Relaxed structures from a DFT study of these cases:
- bis(ethylbenzene)molybdenum adsorbed on a full inhibitor layer of acetylacetone (enol) (bound by Hacac → C5H7O2* + ½ H2; 3.3 per nm²) on bare Mo(110)
- the reaction [C5H7O2]* + Mo(PhEt)2 → [C5H7O2]Mo(PhEt)* + PhEt (Mo(PhEt)2 = bis(ethylbenzene)molybdenum) at a full inhibitor layer of acetylacetone (enol) (bound by Hacac → C5H7O2* + ½ H2; 3.3 per nm²) on bare Mo(110)
- the reaction Mo(PhEt)2 → C16H19Mo* + H* (by C-H scission; Mo(PhEt)2 = bis(ethylbenzene)molybdenum) at a full inhibitor layer of acetylacetone (enol) (bound by Hacac → C5H7O2* + ½ H2; 3.3 per nm²) on bare Mo(110)
- the reaction Mo(PhEt)2 → Mo(PhEt)* + PhEt* (Mo(PhEt)2 = bis(ethylbenzene)molybdenum) at a full inhibitor layer of acetylacetone (enol) (bound by Hacac → C5H7O2* + ½ H2; 3.3 per nm²) on bare Mo(110)
- bis(ethylbenzene)molybdenum adsorbed on a full inhibitor layer of acetylacetone (enol) (bound by Hacac → C5H7O2* + ½ H2; 3.3 per nm²), less one molecule per cell, on bare Mo(110)
- the reaction Mo(PhEt)2 → C16H19Mo* + H* (by C-H scission; Mo(PhEt)2 = bis(ethylbenzene)molybdenum) at a full inhibitor layer of acetylacetone (enol) (bound by Hacac → C5H7O2* + ½ H2; 3.3 per nm²), less one molecule per cell, on bare Mo(110)
- the reaction [C5H7O2]* + Mo(PhEt)2 → [C5H7O2]Mo(PhEt)* + PhEt (Mo(PhEt)2 = bis(ethylbenzene)molybdenum) at a full inhibitor layer of acetylacetone (enol) (bound by Hacac → C5H7O2* + ½ H2; 3.3 per nm²), less one molecule per cell, on bare Mo(110)
- the reaction Mo(PhEt)2 → Mo(PhEt)* + PhEt* (Mo(PhEt)2 = bis(ethylbenzene)molybdenum) at a full inhibitor layer of acetylacetone (enol) (bound by Hacac → C5H7O2* + ½ H2; 3.3 per nm²), less one molecule per cell, on bare Mo(110)

They can include metastable forms and reference structures, such as a clean host or a free molecule. Learned potentials proposed many of the starting structures, and made any amorphous part.

A slab (C36H48Mo89O8), relaxed in r2SCAN+rVV10 with the first 44 atoms held:
181
Lattice="12.9631 0 0 -6.1003 11.8623 0 0 0 30" pbc="T T F"
Mo 6.482 0 6
Mo 9.15 0.539 6
Mo 11.819 1.078 6
Mo 1.525 1.618 6
Mo 4.194 2.157 6
Mo 6.863 2.696 6
Mo 9.532 3.235 6
Mo -0.762 3.774 6
Mo 1.906 4.314 6
Mo 4.575 4.853 6
Mo 7.244 5.392 6
Mo -3.05 5.931 6
Mo -0.381 6.47 6
Mo 2.288 7.01 6
Mo 4.957 7.549 6
Mo 7.625 8.088 6
Mo -2.669 8.627 6
Mo 0 9.166 6
Mo 2.669 9.706 6
Mo 5.338 10.245 6
Mo -4.957 10.784 6
Mo -2.288 11.323 6
Mo 0 0 8.223
Mo 2.669 0.539 8.223
Mo 5.338 1.078 8.223
Mo 8.007 1.618 8.223
Mo 10.676 2.157 8.223
Mo 0.381 2.696 8.223
Mo 3.05 3.235 8.223
Mo 5.719 3.774 8.223
Mo 8.388 4.314 8.223
Mo -1.906 4.853 8.223
Mo 0.763 5.392 8.223
Mo 3.431 5.931 8.223
Mo 6.1 6.47 8.223
Mo 8.769 7.01 8.223
Mo -1.525 7.549 8.223
Mo 1.144 8.088 8.223
Mo 3.813 8.627 8.223
Mo 6.482 9.166 8.223
Mo -3.813 9.706 8.223
Mo -1.144 10.245 8.223
Mo 1.525 10.784 8.223
Mo 4.194 11.323 8.223
Mo 9.16 0.517 10.432
Mo 11.814 1.076 10.448
Mo 6.871 2.656 10.426
Mo 1.901 4.329 10.39
Mo 7.623 8.074 10.414
Mo -2.698 8.62 10.409
Mo -0.023 9.19 10.422
Mo -2.283 11.323 10.447
Mo 6.502 0.006 10.459
Mo 1.552 1.615 10.46
Mo 4.217 2.146 10.5
Mo 9.521 3.269 10.453
Mo -0.744 3.778 10.458
Mo 4.614 4.815 10.451
Mo 7.257 5.391 10.48
Mo -3.036 5.931 10.474
Mo -0.392 6.478 10.486
Mo 2.279 7.02 10.453
Mo 4.975 7.53 10.472
Mo 2.66 9.708 10.481
Mo 5.347 10.241 10.464
Mo -4.971 10.798 10.503
Mo 0.025 0.089 12.623
Mo 10.693 2.126 12.573
Mo 0.387 2.821 12.6
Mo 8.315 4.288 12.618
Mo 3.491 5.811 12.578
Mo -1.579 7.712 12.581
Mo -3.823 9.719 12.583
Mo -1.137 10.323 12.571
Mo 1.481 10.789 12.611
Mo 2.604 0.572 12.738
Mo 5.265 1.078 12.65
Mo 8.069 1.625 12.654
Mo 2.899 3.214 12.652
Mo 0.788 5.487 12.66
Mo 6.136 6.565 12.699
Mo 8.775 6.955 12.713
Mo 1.09 8.17 12.684
Mo 3.67 8.582 12.663
Mo 6.469 9.087 12.694
Mo 4.187 11.268 12.679
Mo 5.858 3.757 12.758
Mo -1.79 4.883 12.828
O 9.502 5.392 14.097
O 5.829 10.902 14.063
O -1.386 3.144 14.186
O 2.67 11.806 14.162
O 5.2 2.389 14.283
O 4.747 6.36 14.334
O 0.393 6.802 14.281
O 1.457 0.179 14.404
Mo 2.5 6.956 14.469
C 9.337 2.271 14.643
C 3.878 2.769 14.636
C 3.738 4.224 14.565
C 5.05 4.951 14.573
C -0.892 6.047 14.598
C 7.829 9.669 14.586
C -4.14 10.751 14.595
C 8.381 1.17 14.745
C 10.788 2.066 14.686
C -3.339 6.673 14.746
C -1.933 7.112 14.68
C 6.379 9.786 14.714
H 8.943 3.205 15.058
H 8.164 8.8 15.134
H 2.999 4.586 15.303
H -1.691 7.918 15.384
H -2.179 11.128 15.464
H 6.617 0.345 15.626
H -0.485 1.075 15.57
C -3.118 10.621 15.703
C 11.437 1.315 15.799
H 0.173 4.549 15.771
H 6.813 5.211 15.809
H 4.619 9.461 15.831
H 3.536 1.049 15.875
C 7.442 1.013 15.891
C 3.369 2.117 15.887
C 5.804 4.813 15.878
C -0.656 5.258 15.865
H -2.883 9.568 15.854
H 2.632 9.579 15.891
H 10.898 0.387 15.994
H 2.297 2.288 16
H 7.819 6.789 15.957
C 5.696 9.412 15.979
H -1.555 4.684 16.096
C 8.902 6.745 16.066
H 7.017 1.976 16.171
H 5.874 3.762 16.156
H 5.973 8.396 16.265
H 4.024 7.567 16.521
C 2.227 8.785 16.508
H -3.742 7.636 16.61
H -3.517 11.028 16.641
H 11.408 1.926 16.711
H 5.267 5.341 16.682
H -0.46 5.944 16.69
H 9.156 5.877 16.689
H 7.973 0.598 16.76
H 3.889 2.535 16.758
C 2.987 7.645 16.829
H 0.344 9.781 16.767
H 5.97 10.091 16.798
C 0.943 8.918 17.038
C 2.442 6.657 17.66
H 3.028 5.77 17.888
C 0.439 7.955 17.899
C 1.178 6.808 18.22
H -1.574 10.381 18.239
H -0.557 8.072 18.314
H 6.32 0.317 18.55
H 6.705 2.75 18.693
H 0.868 4.776 18.774
C 5.513 0.974 18.857
C 5.731 2.343 18.939
H -3.104 10.574 19.076
C -2.036 10.798 19.14
C 4.266 0.426 19.162
H -0.454 5.848 19.202
C 0.636 5.773 19.163
C 4.7 3.192 19.331
H 4.871 4.261 19.397
C 3.238 1.289 19.541
C 3.451 2.66 19.628
H 2.259 0.879 19.772
H 2.64 3.313 19.928
H -1.624 9.046 20.366
C -1.441 10.122 20.377
H -0.362 10.281 20.424
H 2.302 5.833 20.558
C 1.213 5.923 20.572
H 0.968 6.902 20.987
H 0.817 5.158 21.243
H -1.88 10.532 21.289

A slab (C28H38Mo89O8), relaxed in r2SCAN+rVV10 with the first 44 atoms held:
163
Lattice="12.9631 0 0 -6.1003 11.8623 0 0 0 30" pbc="T T F"
Mo 6.482 0 6
Mo 9.15 0.539 6
Mo 11.819 1.078 6
Mo 1.525 1.618 6
Mo 4.194 2.157 6
Mo 6.863 2.696 6
Mo 9.532 3.235 6
Mo -0.762 3.774 6
Mo 1.906 4.314 6
Mo 4.575 4.853 6
Mo 7.244 5.392 6
Mo -3.05 5.931 6
Mo -0.381 6.47 6
Mo 2.288 7.01 6
Mo 4.957 7.549 6
Mo 7.625 8.088 6
Mo -2.669 8.627 6
Mo 0 9.166 6
Mo 2.669 9.706 6
Mo 5.338 10.245 6
Mo -4.957 10.784 6
Mo -2.288 11.323 6
Mo 0 0 8.223
Mo 2.669 0.539 8.223
Mo 5.338 1.078 8.223
Mo 8.007 1.618 8.223
Mo 10.676 2.157 8.223
Mo 0.381 2.696 8.223
Mo 3.05 3.235 8.223
Mo 5.719 3.774 8.223
Mo 8.388 4.314 8.223
Mo -1.906 4.853 8.223
Mo 0.763 5.392 8.223
Mo 3.431 5.931 8.223
Mo 6.1 6.47 8.223
Mo 8.769 7.01 8.223
Mo -1.525 7.549 8.223
Mo 1.144 8.088 8.223
Mo 3.813 8.627 8.223
Mo 6.482 9.166 8.223
Mo -3.813 9.706 8.223
Mo -1.144 10.245 8.223
Mo 1.525 10.784 8.223
Mo 4.194 11.323 8.223
Mo 9.145 0.511 10.421
Mo 11.811 1.065 10.432
Mo 6.863 2.674 10.443
Mo 9.522 3.267 10.45
Mo -0.755 3.768 10.436
Mo 1.894 4.332 10.375
Mo 2.289 6.985 10.431
Mo 7.631 8.06 10.43
Mo -2.691 8.651 10.396
Mo -2.289 11.344 10.427
Mo 1.546 1.616 10.46
Mo 4.213 2.16 10.506
Mo 4.599 4.853 10.504
Mo 7.269 5.391 10.453
Mo -3.029 5.95 10.492
Mo -0.382 6.484 10.499
Mo 4.973 7.55 10.462
Mo -0.001 9.161 10.467
Mo 2.681 9.694 10.488
Mo 5.353 10.247 10.451
Mo -4.967 10.802 10.5
Mo 0.389 11.857 10.466
Mo -0.008 0.079 12.606
Mo 10.687 2.11 12.56
Mo 0.402 2.79 12.566
Mo 2.921 3.27 12.649
Mo 8.374 4.312 12.608
Mo 0.748 5.432 12.648
Mo 3.434 5.907 12.589
Mo 3.792 8.606 12.555
Mo 6.528 9.092 12.647
Mo -3.849 9.744 12.609
Mo -1.154 10.352 12.635
Mo 2.598 0.57 12.716
Mo 5.278 1.142 12.676
Mo 8.057 1.607 12.651
Mo 5.881 3.782 12.716
Mo 6.133 6.455 12.724
Mo 8.821 6.946 12.663
Mo -1.626 7.703 12.7
Mo 1.149 8.125 12.719
Mo 1.481 10.733 12.71
Mo 4.16 11.312 12.667
Mo -1.692 4.832 12.782
O 9.726 5.438 14.128
O 5.759 10.892 14.052
O 8.748 0.037 14.209
O -1.357 3.11 14.161
O 4.699 6.609 14.226
O 5.18 2.55 14.302
O 1.362 0.256 14.364
O 0.912 6.429 14.385
C 3.771 4.461 14.458
C 5.067 5.257 14.516
Mo -0.246 9.195 14.499
C 9.341 2.353 14.607
C 3.882 3.004 14.633
C -0.384 5.862 14.641
C -2.849 6.728 14.626
C 7.755 9.721 14.616
C -4.243 10.837 14.615
C 10.778 2.084 14.678
C 6.296 9.76 14.674
C 8.365 1.279 14.751
C -1.381 6.971 14.756
H 8.977 3.31 14.998
H 3 4.907 15.1
H 8.124 8.879 15.183
H 4.442 9.194 15.546
H -2.391 11.418 15.547
H 6.53 0.619 15.597
H 12.42 1.05 15.588
H 0.386 4.123 15.693
H 8.244 6.998 15.703
H -1.189 7.574 15.687
C 11.384 1.315 15.803
C 5.791 5.171 15.84
H 6.682 5.798 15.841
C 5.499 9.252 15.828
C -3.263 10.8 15.759
C 7.393 1.226 15.875
H 3.352 1.344 15.893
C 3.342 2.427 15.907
C -0.288 4.964 15.859
C 9.32 7.01 15.883
H -2.894 9.785 15.897
H 1.823 10.404 15.947
H 10.816 0.402 15.987
H 6.095 4.144 16.036
H 7.036 2.23 16.098
H 2.31 2.747 16.058
H -1.269 4.567 16.125
H 5.823 8.249 16.108
H -3.367 7.963 16.33
H 2.686 8.149 16.55
C 1.217 9.727 16.539
H 5.124 5.501 16.65
H 9.549 6.221 16.611
H 11.358 1.925 16.716
H 0.091 5.561 16.694
H 5.588 9.915 16.699
H -3.74 11.136 16.692
H 7.859 0.811 16.779
H 3.945 2.772 16.759
H -0.445 11.09 16.769
C 1.724 8.478 16.924
C -0.054 10.106 16.996
C 1.005 7.668 17.787
C -0.788 9.255 17.835
H 1.427 6.718 18.098
H -1.767 9.574 18.17
C -0.266 8.037 18.254
H -1.221 6.17 18.548
H -3.061 7.831 18.899
C -1.032 7.082 19.131
C -2.347 7.599 19.693
H -0.378 6.766 19.95
H -2.806 6.847 20.335
H -2.201 8.503 20.287
